Relaxed structures from a DFT study of an adlayer of Al(CH3) on Ir(111)

They can include metastable forms and reference structures, such as a clean host or a free molecule. Learned potentials proposed many of the starting structures, and made any amorphous part.

A slab (Al13C13H39Ir96), relaxed in rev-vdW-DF2 with the first 64 atoms held:
161
Lattice="10.9144 0 0 -5.4572 9.4522 0 0 0 30" pbc="T T F"
Ir 1.364 0.788 6
Ir 4.093 0.788 6
Ir 6.822 0.788 6
Ir 9.55 0.788 6
Ir 0 3.151 6
Ir 2.729 3.151 6
Ir 5.457 3.151 6
Ir 8.186 3.151 6
Ir -1.364 5.514 6
Ir 1.364 5.514 6
Ir 4.093 5.514 6
Ir 6.822 5.514 6
Ir -2.729 7.877 6
Ir 0 7.877 6
Ir 2.729 7.877 6
Ir 5.457 7.877 6
Ir 0 0 8.228
Ir 2.729 0 8.228
Ir 5.457 0 8.228
Ir 8.186 0 8.228
Ir -1.364 2.363 8.228
Ir 1.364 2.363 8.228
Ir 4.093 2.363 8.228
Ir 6.822 2.363 8.228
Ir -2.729 4.726 8.228
Ir 0 4.726 8.228
Ir 2.729 4.726 8.228
Ir 5.457 4.726 8.228
Ir -4.093 7.089 8.228
Ir -1.364 7.089 8.228
Ir 1.364 7.089 8.228
Ir 4.093 7.089 8.228
Ir 0 1.575 10.456
Ir 2.729 1.575 10.456
Ir 5.457 1.575 10.456
Ir 8.186 1.575 10.456
Ir -1.364 3.938 10.456
Ir 1.364 3.938 10.456
Ir 4.093 3.938 10.456
Ir 6.822 3.938 10.456
Ir -2.729 6.301 10.456
Ir 0 6.301 10.456
Ir 2.729 6.301 10.456
Ir 5.457 6.301 10.456
Ir -4.093 8.665 10.456
Ir -1.364 8.665 10.456
Ir 1.364 8.665 10.456
Ir 4.093 8.665 10.456
Ir 1.364 0.788 12.684
Ir 4.093 0.788 12.684
Ir 6.822 0.788 12.684
Ir 9.55 0.788 12.684
Ir 0 3.151 12.684
Ir 2.729 3.151 12.684
Ir 5.457 3.151 12.684
Ir 8.186 3.151 12.684
Ir -1.364 5.514 12.684
Ir 1.364 5.514 12.684
Ir 4.093 5.514 12.684
Ir 6.822 5.514 12.684
Ir -2.729 7.877 12.684
Ir 0 7.877 12.684
Ir 2.729 7.877 12.684
Ir 5.457 7.877 12.684
Ir 0.018 0.013 14.882
Ir 5.452 0.003 14.908
Ir -1.337 2.381 14.915
Ir 1.368 2.356 14.923
Ir 4.109 2.366 14.916
Ir 6.821 2.362 14.923
Ir -0.006 4.722 14.923
Ir 2.727 4.728 14.929
Ir 5.443 4.692 14.887
Ir 8.185 4.717 14.922
Ir -4.063 7.096 14.894
Ir -1.382 7.097 14.889
Ir 1.389 7.099 14.908
Ir 4.079 7.078 14.873
Ir -2.743 9.437 14.9
Ir 2.687 9.449 14.853
Ir 4.09 8.708 16.948
Ir 5.493 6.278 16.98
Ir 0.009 6.38 17.027
Ir 2.768 1.536 17.061
Ir 8.269 1.526 17.055
Ir 6.845 3.932 17.243
Ir 1.385 3.98 17.187
Ir -2.719 6.319 17.175
Ir -1.399 8.644 17.167
Ir 5.467 1.525 17.291
Ir -1.362 3.94 17.338
Ir 4.077 3.933 17.306
Ir 1.392 8.66 17.285
Ir -0.005 1.502 17.418
Ir 2.733 6.371 17.442
Ir -4.143 8.618 17.455
Al 4.564 7.28 18.892
Al 7.068 2.206 19.013
Al 1.592 2.39 18.995
Al 0.071 5.054 18.996
Al 5.522 4.885 19.057
Al 4.237 2.384 19.23
Al -2.73 4.909 19.199
Al -2.611 7.801 19.186
Al -0.133 9.276 19.174
Al 2.773 4.791 19.292
Al -1.188 2.511 19.36
H 2.88 8.987 19.443
H 9.581 0.351 19.523
Al 1.787 7.408 19.535
Al -5.02 9.433 19.567
C 3.866 8.795 19.938
H 3.424 0.988 20.494
C 2.646 1.761 20.571
H 5.973 6.984 20.635
H -0.17 7.084 20.617
H 1.8 1.071 20.737
C 8.074 1.779 20.744
C -0.113 5.997 20.708
C 5.294 6.119 20.688
H 7.379 0.924 20.763
H 9 1.264 20.983
C 5.226 2.881 20.968
H -1.136 5.719 20.968
H 4.309 6.473 21.019
H 3.797 8.835 21.012
C -0.234 2.964 21.149
H 6.191 2.454 21.206
H 5.293 3.93 21.236
C 7.974 4.76 21.228
C -2.683 7.884 21.197
C -0.203 9.418 21.25
H -0.061 4.016 21.349
C 2.681 4.66 21.311
H 0.69 2.455 21.417
H 2.742 2.29 21.519
H 7.092 4.19 21.517
H 7.876 2.429 21.597
H 1.827 4.061 21.629
H 5.667 5.573 21.564
H 0.513 5.739 21.56
H -3.594 7.456 21.615
C 2.098 7.69 21.602
H -2.651 8.907 21.561
C 0.358 0.008 21.679
H 4.378 0.44 21.692
H 6.096 0.505 21.685
H 4.581 2.445 21.738
H -2.087 4.258 21.69
H -3.03 5.735 21.705
H -1.848 7.365 21.67
H -0.176 8.429 21.705
H 3.572 4.218 21.757
H 2.56 5.634 21.772
H 2.089 8.756 21.845
H -0.936 2.645 21.932
H 3.08 7.337 21.944
H 10.421 0.619 22.005
H 5.59 8.433 22
H 1.208 0.335 22.291
H 1.357 7.227 22.264

A slab (Al13C13H39Ir96), relaxed in rev-vdW-DF2 with the first 64 atoms held:
161
Lattice="10.9144 0 0 -5.4572 9.4522 0 0 0 30" pbc="T T F"
Ir 1.364 0.788 6
Ir 4.093 0.788 6
Ir 6.822 0.788 6
Ir 9.55 0.788 6
Ir 0 3.151 6
Ir 2.729 3.151 6
Ir 5.457 3.151 6
Ir 8.186 3.151 6
Ir -1.364 5.514 6
Ir 1.364 5.514 6
Ir 4.093 5.514 6
Ir 6.822 5.514 6
Ir -2.729 7.877 6
Ir 0 7.877 6
Ir 2.729 7.877 6
Ir 5.457 7.877 6
Ir 0 0 8.228
Ir 2.729 0 8.228
Ir 5.457 0 8.228
Ir 8.186 0 8.228
Ir -1.364 2.363 8.228
Ir 1.364 2.363 8.228
Ir 4.093 2.363 8.228
Ir 6.822 2.363 8.228
Ir -2.729 4.726 8.228
Ir 0 4.726 8.228
Ir 2.729 4.726 8.228
Ir 5.457 4.726 8.228
Ir -4.093 7.089 8.228
Ir -1.364 7.089 8.228
Ir 1.364 7.089 8.228
Ir 4.093 7.089 8.228
Ir 0 1.575 10.456
Ir 2.729 1.575 10.456
Ir 5.457 1.575 10.456
Ir 8.186 1.575 10.456
Ir -1.364 3.938 10.456
Ir 1.364 3.938 10.456
Ir 4.093 3.938 10.456
Ir 6.822 3.938 10.456
Ir -2.729 6.301 10.456
Ir 0 6.301 10.456
Ir 2.729 6.301 10.456
Ir 5.457 6.301 10.456
Ir -4.093 8.665 10.456
Ir -1.364 8.665 10.456
Ir 1.364 8.665 10.456
Ir 4.093 8.665 10.456
Ir 1.364 0.788 12.684
Ir 4.093 0.788 12.684
Ir 6.822 0.788 12.684
Ir 9.55 0.788 12.684
Ir 0 3.151 12.684
Ir 2.729 3.151 12.684
Ir 5.457 3.151 12.684
Ir 8.186 3.151 12.684
Ir -1.364 5.514 12.684
Ir 1.364 5.514 12.684
Ir 4.093 5.514 12.684
Ir 6.822 5.514 12.684
Ir -2.729 7.877 12.684
Ir 0 7.877 12.684
Ir 2.729 7.877 12.684
Ir 5.457 7.877 12.684
Ir 2.699 4.711 14.85
Ir 4.084 7.1 14.829
Ir 0.002 0.031 14.851
Ir 2.761 0.003 14.888
Ir 8.203 0.017 14.913
Ir 4.107 2.344 14.903
Ir 1.362 2.362 14.902
Ir 6.835 2.356 14.949
Ir -0.012 4.723 14.946
Ir 5.486 4.707 14.877
Ir -4.069 7.069 14.864
Ir -1.362 7.076 14.929
Ir 1.346 7.099 14.901
Ir 0.013 9.45 14.938
Ir -1.367 2.372 14.953
Ir 8.186 4.718 14.96
Ir 4.071 4.003 17.027
Ir 2.752 6.289 16.976
Ir 5.403 6.307 17.038
Ir -4.105 8.666 16.987
Ir 4.175 8.621 17.061
Ir 0.053 1.541 17.18
Ir 5.503 1.538 17.236
Ir 1.406 3.953 17.182
Ir -1.351 8.617 17.219
Ir 1.455 8.656 17.235
Ir 2.727 1.59 17.254
Ir -1.338 3.938 17.273
Ir -2.775 6.29 17.314
Ir 0.023 6.292 17.326
Ir 8.247 1.529 17.354
Ir 6.777 3.916 17.384
Al 4.153 2.568 18.976
Al 6.471 7.235 18.988
Al -2.851 9.378 19.02
Al 5.165 4.964 19.088
Al 1.364 7.198 19.146
Al -1.194 2.296 19.177
Al 1.434 2.424 19.249
Al 0.197 4.739 19.246
Al 8.146 4.691 19.238
Al 3.198 9.212 19.158
Al -0.12 9.417 19.188
Al 6.863 2.253 19.273
Al -1.47 7.047 19.264
H 2.73 5.19 19.491
H 3.748 6.661 19.534
C 2.837 6.191 19.92
H 0.874 0.429 20.203
H 5.53 8.49 20.175
C -4.342 8.816 20.353
C 4.24 3.775 20.647
C 3.931 0.679 20.66
H 3.174 3.499 20.671
C 5.824 6.155 20.797
H 3.932 1.736 20.91
H 4.087 4.815 20.923
C 0.715 8.372 20.852
H 2.925 0.401 20.998
H 2.864 6.137 21.015
H 1.577 7.763 21.132
H 1.085 9.37 21.104
C -1.056 2.045 21.15
C 8.316 4.486 21.223
C 0.628 5.076 21.231
H 4.948 6.682 21.188
H 6.689 6.7 21.169
C 3.526 8.835 21.167
C 6.586 2.059 21.302
H 5.912 5.21 21.331
C -1.881 7.202 21.277
H -0.346 1.273 21.416
C 1.692 2.259 21.427
H 1.635 4.712 21.438
H 3.36 7.789 21.424
H -4.128 8.65 21.417
H 4.532 0.246 21.46
H 4.739 3.319 21.503
H 8.333 3.449 21.502
H 0.614 6.127 21.524
H 4.528 9.072 21.518
H 5.664 1.592 21.634
H 8.921 1.773 21.614
H -0.727 2.967 21.616
H -1.654 4.9 21.551
H -2.807 6.728 21.577
H -0.049 8.115 21.576
H 6.581 3.06 21.735
H -1.929 8.211 21.677
H 1.449 1.264 21.811
H 7.383 1.517 21.814
H 7.544 4.954 21.832
H 2.862 9.409 21.817
H 2.654 2.495 21.887
H 0.989 2.927 21.905
H -0.035 4.56 21.93
H -1.119 6.668 21.85

A slab (Al13C13H39Ir96), relaxed in rev-vdW-DF2 with the first 64 atoms held:
161
Lattice="10.9144 0 0 -5.4572 9.4522 0 0 0 30" pbc="T T F"
Ir 1.364 0.788 6
Ir 4.093 0.788 6
Ir 6.822 0.788 6
Ir 9.55 0.788 6
Ir 0 3.151 6
Ir 2.729 3.151 6
Ir 5.457 3.151 6
Ir 8.186 3.151 6
Ir -1.364 5.514 6
Ir 1.364 5.514 6
Ir 4.093 5.514 6
Ir 6.822 5.514 6
Ir -2.729 7.877 6
Ir 0 7.877 6
Ir 2.729 7.877 6
Ir 5.457 7.877 6
Ir 0 0 8.228
Ir 2.729 0 8.228
Ir 5.457 0 8.228
Ir 8.186 0 8.228
Ir -1.364 2.363 8.228
Ir 1.364 2.363 8.228
Ir 4.093 2.363 8.228
Ir 6.822 2.363 8.228
Ir -2.729 4.726 8.228
Ir 0 4.726 8.228
Ir 2.729 4.726 8.228
Ir 5.457 4.726 8.228
Ir -4.093 7.089 8.228
Ir -1.364 7.089 8.228
Ir 1.364 7.089 8.228
Ir 4.093 7.089 8.228
Ir 0 1.575 10.456
Ir 2.729 1.575 10.456
Ir 5.457 1.575 10.456
Ir 8.186 1.575 10.456
Ir -1.364 3.938 10.456
Ir 1.364 3.938 10.456
Ir 4.093 3.938 10.456
Ir 6.822 3.938 10.456
Ir -2.729 6.301 10.456
Ir 0 6.301 10.456
Ir 2.729 6.301 10.456
Ir 5.457 6.301 10.456
Ir -4.093 8.665 10.456
Ir -1.364 8.665 10.456
Ir 1.364 8.665 10.456
Ir 4.093 8.665 10.456
Ir 1.364 0.788 12.684
Ir 4.093 0.788 12.684
Ir 6.822 0.788 12.684
Ir 9.55 0.788 12.684
Ir 0 3.151 12.684
Ir 2.729 3.151 12.684
Ir 5.457 3.151 12.684
Ir 8.186 3.151 12.684
Ir -1.364 5.514 12.684
Ir 1.364 5.514 12.684
Ir 4.093 5.514 12.684
Ir 6.822 5.514 12.684
Ir -2.729 7.877 12.684
Ir 0 7.877 12.684
Ir 2.729 7.877 12.684
Ir 5.457 7.877 12.684
Ir -0.001 0.012 14.871
Ir 8.176 0.006 14.909
Ir -1.352 2.374 14.918
Ir 1.366 2.354 14.896
Ir 4.121 2.37 14.897
Ir -0.004 4.73 14.896
Ir 2.732 4.723 14.916
Ir 5.456 4.708 14.928
Ir 8.175 4.71 14.905
Ir -4.074 7.089 14.889
Ir -1.384 7.095 14.881
Ir 1.386 7.103 14.903
Ir 4.065 7.066 14.87
Ir -2.731 9.433 14.881
Ir 0.013 9.446 14.912
Ir 6.822 2.358 14.952
Ir 2.791 1.538 17.016
Ir 0.009 6.375 17.01
Ir 5.448 6.362 17.03
Ir 4.124 8.631 17.002
Ir 1.402 3.958 17.142
Ir 5.468 1.5 17.25
Ir 8.237 1.588 17.204
Ir -1.371 3.98 17.199
Ir -2.734 6.305 17.159
Ir -4.106 8.643 17.238
Ir -1.397 8.631 17.165
Ir 0.04 1.503 17.287
Ir 6.805 3.934 17.346
Ir 4.102 3.957 17.319
Ir 2.74 6.323 17.315
Ir 1.389 8.61 17.479
Al 1.604 2.338 18.936
Al 0.066 4.953 18.904
Al 8.382 0.062 19.121
Al 4.184 2.348 19.138
Al -1.165 2.511 19.137
Al 5.447 5.154 19.087
Al -2.766 7.801 19.114
Al 6.784 2.236 19.207
Al -2.762 4.855 19.19
Al -0.235 9.233 19.22
Al 2.767 4.767 19.269
Al -5.207 9.388 19.347
Al 1.55 7.133 19.528
H 3.619 7.351 19.511
H 5.131 7.675 19.698
C 4.176 8.173 19.995
H 3.289 0.735 20.372
H -1.153 5.756 20.428
C 2.76 1.691 20.49
C -0.096 6.052 20.527
H -0.263 7.134 20.532
H 1.753 1.22 20.601
C 7.823 1.258 20.826
C 5.446 2.715 20.849
H 8.059 2.311 21.02
C -0.495 2.922 21.023
C 5.131 5.699 21
H 8.8 0.811 21.077
H 4.588 3.356 21.06
H 4.099 6.008 21.142
C -2.87 7.727 21.106
H 4.115 8.127 21.074
H 6.265 3.348 21.195
H 5.724 6.585 21.22
H 0.456 2.446 21.261
H -0.374 3.978 21.251
C 2.44 4.449 21.276
C 8.072 4.726 21.265
C -0.389 9.165 21.297
H -3.812 7.275 21.402
C 0.342 0.146 21.503
H 5.377 1.873 21.536
H 2.95 2.098 21.487
H 1.616 3.766 21.474
H 0.226 5.741 21.523
C 2.023 7.563 21.541
H 7.159 0.966 21.637
H 7.244 5.34 21.61
H -2.095 7.115 21.564
H -2.839 8.706 21.584
H 4.31 0.372 21.721
H 7.903 3.731 21.689
H -0.629 8.194 21.724
H 10.292 0.543 21.844
H -1.176 2.546 21.795
H 3.309 4.063 21.821
H 5.348 4.963 21.775
H -1.968 5.084 21.815
H 2.184 5.381 21.774
H 2.272 8.601 21.766
H 0.55 9.432 21.766
H 2.886 6.994 21.9
H 5.839 8.569 21.871
H 1.093 0.687 22.097
H 1.19 7.308 22.205

A slab (Al14C14H42Ir96), relaxed in rev-vdW-DF2 with the first 64 atoms held:
166
Lattice="10.9144 0 0 -5.4572 9.4522 0 0 0 30" pbc="T T F"
Ir 1.364 0.788 6
Ir 4.093 0.788 6
Ir 6.822 0.788 6
Ir 9.55 0.788 6
Ir 0 3.151 6
Ir 2.729 3.151 6
Ir 5.457 3.151 6
Ir 8.186 3.151 6
Ir -1.364 5.514 6
Ir 1.364 5.514 6
Ir 4.093 5.514 6
Ir 6.822 5.514 6
Ir -2.729 7.877 6
Ir 0 7.877 6
Ir 2.729 7.877 6
Ir 5.457 7.877 6
Ir 0 0 8.228
Ir 2.729 0 8.228
Ir 5.457 0 8.228
Ir 8.186 0 8.228
Ir -1.364 2.363 8.228
Ir 1.364 2.363 8.228
Ir 4.093 2.363 8.228
Ir 6.822 2.363 8.228
Ir -2.729 4.726 8.228
Ir 0 4.726 8.228
Ir 2.729 4.726 8.228
Ir 5.457 4.726 8.228
Ir -4.093 7.089 8.228
Ir -1.364 7.089 8.228
Ir 1.364 7.089 8.228
Ir 4.093 7.089 8.228
Ir 0 1.575 10.456
Ir 2.729 1.575 10.456
Ir 5.457 1.575 10.456
Ir 8.186 1.575 10.456
Ir -1.364 3.938 10.456
Ir 1.364 3.938 10.456
Ir 4.093 3.938 10.456
Ir 6.822 3.938 10.456
Ir -2.729 6.301 10.456
Ir 0 6.301 10.456
Ir 2.729 6.301 10.456
Ir 5.457 6.301 10.456
Ir -4.093 8.665 10.456
Ir -1.364 8.665 10.456
Ir 1.364 8.665 10.456
Ir 4.093 8.665 10.456
Ir 1.364 0.788 12.684
Ir 4.093 0.788 12.684
Ir 6.822 0.788 12.684
Ir 9.55 0.788 12.684
Ir 0 3.151 12.684
Ir 2.729 3.151 12.684
Ir 5.457 3.151 12.684
Ir 8.186 3.151 12.684
Ir -1.364 5.514 12.684
Ir 1.364 5.514 12.684
Ir 4.093 5.514 12.684
Ir 6.822 5.514 12.684
Ir -2.729 7.877 12.684
Ir 0 7.877 12.684
Ir 2.729 7.877 12.684
Ir 5.457 7.877 12.684
Ir 2.711 0.013 14.888
Ir 5.47 0.009 14.894
Ir 8.196 0.006 14.908
Ir 10.911 0 14.899
Ir -1.355 2.378 14.894
Ir 1.362 2.386 14.899
Ir 4.101 2.377 14.896
Ir 6.833 2.382 14.903
Ir -0.004 4.721 14.89
Ir 2.731 4.705 14.914
Ir 5.455 4.71 14.911
Ir 8.187 4.707 14.895
Ir -1.368 7.101 14.886
Ir 1.391 7.09 14.909
Ir 4.094 7.089 14.933
Ir 6.815 7.084 14.906
Ir 5.494 1.549 17.125
Ir 0.033 1.57 17.102
Ir 2.723 1.56 17.115
Ir 8.202 1.586 17.114
Ir -2.72 6.308 17.084
Ir 5.464 6.298 17.127
Ir 0.002 6.351 17.063
Ir -1.375 8.677 17.098
Ir 1.344 3.941 17.199
Ir 6.834 3.93 17.213
Ir 2.736 6.267 17.161
Ir 4.093 3.885 17.293
Ir -1.347 3.969 17.301
Ir -4.085 8.657 17.26
Ir 1.388 8.676 17.267
Ir 4.109 8.688 17.302
H 4.125 9.272 18.801
Al 1.39 0.977 19.093
Al 6.891 1.053 19.117
Al 4.12 1.968 19.084
Al -1.288 2.232 19.058
Al 5.46 4.746 19.116
Al 0.034 5.022 19.118
Al -2.709 7.712 19.141
Al -0.102 7.873 19.085
Al 2.675 4.577 19.175
Al -2.764 4.822 19.154
Al 2.722 7.627 19.162
Al 5.462 7.609 19.218
C 4.102 7.771 20.823
C 4.138 1.532 21.02
C -1.139 2.203 21.024
C 0.088 5.798 21.005
H 3.515 8.697 20.987
C 1.332 0.498 21.057
H 4.328 0.452 21.115
C 7.016 0.88 21.114
C 2.43 4.142 21.124
C 5.322 4.938 21.088
H 0.981 6.432 21.132
H -5.083 9.402 21.056
C -2.691 4.797 21.157
H -0.78 6.445 21.192
H 1.536 3.517 21.26
H -3.312 9.265 21.328
H 6.264 0.145 21.443
H 9.935 1.195 21.406
H -0.297 2.817 21.377
H 4.338 5.25 21.427
H 6.038 5.682 21.439
H 3.615 6.935 21.36
H 7.993 0.533 21.456
H 3.188 1.732 21.51
H 8.874 2.574 21.511
H 3.282 3.593 21.517
H -1.709 4.538 21.539
H -2.933 5.8 21.533
H 6.835 1.833 21.631
H 4.908 2.072 21.579
H 5.55 3.991 21.599
H 7.51 4.086 21.587
H 1.264 1.321 21.778
H 0.114 5.043 21.805
H 2.304 5.03 21.757
Al 5.135 8.226 22.598
H -1.629 8.098 22.707
H 2.219 7.675 23.001
H -3.774 6.571 23.152
H 9.001 0.74 23.443
C 6.208 6.933 23.6
H 3.245 0.032 23.667
C 9.926 0.231 23.74
C -1.514 8.634 23.666
H 5.592 6.048 23.836
H -0.209 1.003 23.852
H 1.16 6.673 24.004
C 1.663 7.652 23.955
Al 0.356 9.134 24.01
H 5.616 2.248 24.151
H -1.846 7.925 24.446
H 7.294 1.78 24.534
H 6.468 7.425 24.552
C 6.239 1.49 24.654
H 4.305 9.249 24.741
H 2.408 7.7 24.764
H 6.008 1.567 25.732

A slab (Al14C14H42Ir96), relaxed in rev-vdW-DF2 with the first 64 atoms held:
166
Lattice="10.9144 0 0 -5.4572 9.4522 0 0 0 30" pbc="T T F"
Ir 1.364 0.788 6
Ir 4.093 0.788 6
Ir 6.822 0.788 6
Ir 9.55 0.788 6
Ir 0 3.151 6
Ir 2.729 3.151 6
Ir 5.457 3.151 6
Ir 8.186 3.151 6
Ir -1.364 5.514 6
Ir 1.364 5.514 6
Ir 4.093 5.514 6
Ir 6.822 5.514 6
Ir -2.729 7.877 6
Ir 0 7.877 6
Ir 2.729 7.877 6
Ir 5.457 7.877 6
Ir 0 0 8.228
Ir 2.729 0 8.228
Ir 5.457 0 8.228
Ir 8.186 0 8.228
Ir -1.364 2.363 8.228
Ir 1.364 2.363 8.228
Ir 4.093 2.363 8.228
Ir 6.822 2.363 8.228
Ir -2.729 4.726 8.228
Ir 0 4.726 8.228
Ir 2.729 4.726 8.228
Ir 5.457 4.726 8.228
Ir -4.093 7.089 8.228
Ir -1.364 7.089 8.228
Ir 1.364 7.089 8.228
Ir 4.093 7.089 8.228
Ir 0 1.575 10.456
Ir 2.729 1.575 10.456
Ir 5.457 1.575 10.456
Ir 8.186 1.575 10.456
Ir -1.364 3.938 10.456
Ir 1.364 3.938 10.456
Ir 4.093 3.938 10.456
Ir 6.822 3.938 10.456
Ir -2.729 6.301 10.456
Ir 0 6.301 10.456
Ir 2.729 6.301 10.456
Ir 5.457 6.301 10.456
Ir -4.093 8.665 10.456
Ir -1.364 8.665 10.456
Ir 1.364 8.665 10.456
Ir 4.093 8.665 10.456
Ir 1.364 0.788 12.684
Ir 4.093 0.788 12.684
Ir 6.822 0.788 12.684
Ir 9.55 0.788 12.684
Ir 0 3.151 12.684
Ir 2.729 3.151 12.684
Ir 5.457 3.151 12.684
Ir 8.186 3.151 12.684
Ir -1.364 5.514 12.684
Ir 1.364 5.514 12.684
Ir 4.093 5.514 12.684
Ir 6.822 5.514 12.684
Ir -2.729 7.877 12.684
Ir 0 7.877 12.684
Ir 2.729 7.877 12.684
Ir 5.457 7.877 12.684
Ir 0.008 0.009 14.881
Ir 2.727 0.008 14.876
Ir 5.485 0.002 14.897
Ir -1.362 2.378 14.916
Ir 1.36 2.357 14.909
Ir 4.097 2.367 14.878
Ir 6.852 2.351 14.923
Ir -0.015 4.747 14.905
Ir 2.727 4.739 14.901
Ir 5.477 4.717 14.903
Ir -1.373 7.082 14.89
Ir 1.373 7.097 14.905
Ir 4.062 7.064 14.884
Ir 6.826 7.064 14.907
Ir 2.734 9.429 14.944
Ir 8.187 4.718 14.968
Ir 5.44 1.553 17.049
Ir 4.14 8.568 17.033
Ir -1.381 8.679 17.019
Ir 0.042 1.542 17.146
Ir 4.065 3.922 17.086
Ir 1.373 3.957 17.062
Ir 5.39 6.276 17.113
Ir 0.026 6.414 17.073
Ir -4.103 8.682 17.094
Ir 8.265 1.509 17.221
Ir -1.34 3.968 17.32
Ir -2.732 6.332 17.345
Ir 2.735 1.57 17.361
Ir 6.789 3.873 17.351
Ir 2.712 6.275 17.861
Ir 0.848 8.525 18.71
Al 4.306 0.68 19.047
Al 0.344 5.016 19.006
Al 6.49 7.272 19.05
Al 6.775 1.874 19.066
Al 2.673 3.472 19.067
Al 5.13 4.805 19.095
Al 3.141 9.168 19.095
Al 1.268 0.656 19.207
Al -1.092 2.35 19.167
Al 8.114 4.731 19.249
Al -1.356 7.397 19.169
Al 2.018 6.798 20.157
H 4.349 2.327 20.754
Al 6.091 0.012 20.941
H -1.03 5.548 20.885
C 0.055 5.71 20.92
H 10.29 0.067 21.029
C 4.262 1.262 20.959
H 7.914 2.467 21.003
C 2.211 3.335 20.97
C 6.065 7.281 20.967
C -1.978 7.941 21.018
H -2.758 8.716 20.973
C 3.772 9.272 20.951
H 3.193 1.028 21.057
C 6.918 2.04 21.096
H 1.833 2.309 21.057
C 4.873 4.677 21.055
H 5.007 7.08 21.114
C -0.728 2.531 21.156
H 3.926 5.187 21.213
H 0.111 6.764 21.218
H 0.103 1.817 21.276
H 6.235 2.845 21.348
H 1.411 3.99 21.272
C 8.066 4.721 21.276
H -4.666 8.316 21.273
H 3.666 8.282 21.392
H -0.363 3.506 21.459
H 4.768 3.694 21.508
H 8.684 0.493 21.612
H 7.083 4.412 21.611
H 5.602 5.212 21.649
H 6.65 6.633 21.613
H -2.393 7.133 21.611
H -1.171 8.338 21.646
H 3.009 3.45 21.695
H -2.138 4.05 21.748
H -2.674 5.689 21.737
H 0.38 5.147 21.8
H 9.408 2.225 21.855
H 4.622 1.137 21.987
H 7.029 1.479 22.04
C 2.524 6.489 22.096
H 2.382 5.436 22.369
H 3.531 6.764 22.434
Al 1.264 0.582 22.504
H 1.821 7.057 22.71
C 0.729 9.044 22.914
H 0.238 8.121 23.257
H 1.77 9.008 23.273
H 3.275 2.172 23.373
H 4.768 8.415 23.356
H 5.697 0.417 23.464
C 2.619 1.371 23.729
C 5.355 9.265 23.719
H 10.109 0.612 24.015
H 3.248 0.55 24.119
H 2.04 1.754 24.588
H -5.024 8.958 24.634
